Relaxed crystal structures

CoF3 (P4/mbm), relaxed in r2SCAN+U:
{"group": "P4/mbm", "cell": {"a": 5.371, "c": 3.83}, "sites": [["Co", "2d", 0, 0.5, 0], ["F", "2c", 0, 0.5, 0.5], ["F", "4g", 0.2424, 0.7424, 0]]}
